Relaxed structures: Ag(111) on KCl(001) (rock salt structure)

The metal film is strained to fit the substrate, and the learned potential PET-MAD placed it. DFT then relaxed the substrate's upper half and the film's two nearest planes, with the rest of the film rigid.

The substrate's slab alone (18 Cl and 18 K atoms), relaxed in r2SCAN+rVV10:
36
Lattice="4.4089 8.8178 0 -8.8178 8.8178 0 0 0 27.833" pbc="T T F"
Cl 0 0 5.5
K -2.203 2.204 5.518
Cl -4.409 4.409 5.5
Cl 0 4.409 5.5
K -6.612 6.613 5.518
K -2.203 6.613 5.518
K 2.206 6.613 5.518
Cl -4.409 8.818 5.5
Cl 0 8.818 5.5
K -6.612 11.022 5.518
K -2.203 11.022 5.518
Cl -4.409 13.227 5.5
K 0 0 8.635
Cl -2.204 2.204 8.635
K -4.409 4.409 8.635
K 0 4.409 8.635
Cl -6.613 6.613 8.635
Cl -2.204 6.613 8.635
Cl 2.204 6.613 8.635
K -4.409 8.818 8.635
K 0 8.818 8.635
Cl -6.613 11.022 8.635
Cl -2.204 11.022 8.635
K -4.409 13.227 8.635
K -2.205 2.204 11.749
K -6.614 6.613 11.749
K -2.205 6.613 11.749
K 2.204 6.613 11.749
K -6.614 11.022 11.749
K -2.205 11.022 11.749
Cl 0 0 11.773
Cl -4.409 4.409 11.773
Cl 0 4.409 11.773
Cl -4.409 8.818 11.773
Cl 0 8.818 11.773
Cl -4.409 13.227 11.773

The strained film alone (68 Ag atoms), relaxed in r2SCAN+rVV10:
68
Lattice="4.4089 8.8178 0 -8.8178 8.8178 0 0 0 27.833" pbc="T T F"
Ag -0.299 1.631 13.967
Ag 1.517 3.705 13.967
Ag -1.336 4.224 13.967
Ag -4.189 4.743 13.967
Ag 0.479 6.299 13.967
Ag -2.374 6.818 13.967
Ag -5.227 7.336 13.967
Ag 2.295 8.374 13.967
Ag -0.558 8.892 13.967
Ag -3.411 9.411 13.967
Ag -6.264 9.93 13.967
Ag 1.257 10.967 13.967
Ag -1.596 11.486 13.967
Ag -4.448 12.005 13.967
Ag -2.633 14.079 13.967
Ag -5.486 14.598 13.967
Ag -3.67 16.673 13.967
Ag -1.595 2.593 16.369
Ag 0.22 4.668 16.369
Ag -2.633 5.187 16.369
Ag -5.486 5.705 16.369
Ag 2.035 6.743 16.369
Ag -0.817 7.262 16.369
Ag -3.67 7.78 16.369
Ag -6.523 8.299 16.369
Ag 3.851 8.818 16.369
Ag 0.998 9.336 16.369
Ag -1.855 9.855 16.369
Ag -4.708 10.374 16.369
Ag -7.56 10.892 16.369
Ag -0.039 11.93 16.369
Ag -2.892 12.449 16.369
Ag -5.745 12.967 16.369
Ag -3.929 15.042 16.369
Ag -0.058 3.069 18.76
Ag -2.911 3.587 18.76
Ag 1.757 5.143 18.76
Ag -1.095 5.662 18.76
Ag -3.948 6.181 18.76
Ag 3.573 7.218 18.76
Ag 0.72 7.737 18.76
Ag -2.133 8.256 18.76
Ag -4.986 8.774 18.76
Ag -7.838 9.293 18.76
Ag 2.536 9.812 18.76
Ag -0.317 10.33 18.76
Ag -3.17 10.849 18.76
Ag -6.023 11.368 18.76
Ag -1.355 12.924 18.76
Ag -4.208 13.443 18.76
Ag -2.392 15.517 18.76
Ag -0.317 1.513 21.113
Ag 1.498 3.587 21.113
Ag -1.355 4.106 21.113
Ag -4.208 4.625 21.113
Ag 0.461 6.181 21.113
Ag -2.392 6.699 21.113
Ag -5.245 7.218 21.113
Ag 2.276 8.256 21.113
Ag -0.577 8.774 21.113
Ag -3.43 9.293 21.113
Ag -6.282 9.812 21.113
Ag 1.239 10.849 21.113
Ag -1.614 11.368 21.113
Ag -4.467 11.886 21.113
Ag -2.651 13.961 21.113
Ag -5.504 14.48 21.113
Ag -3.689 16.555 21.113
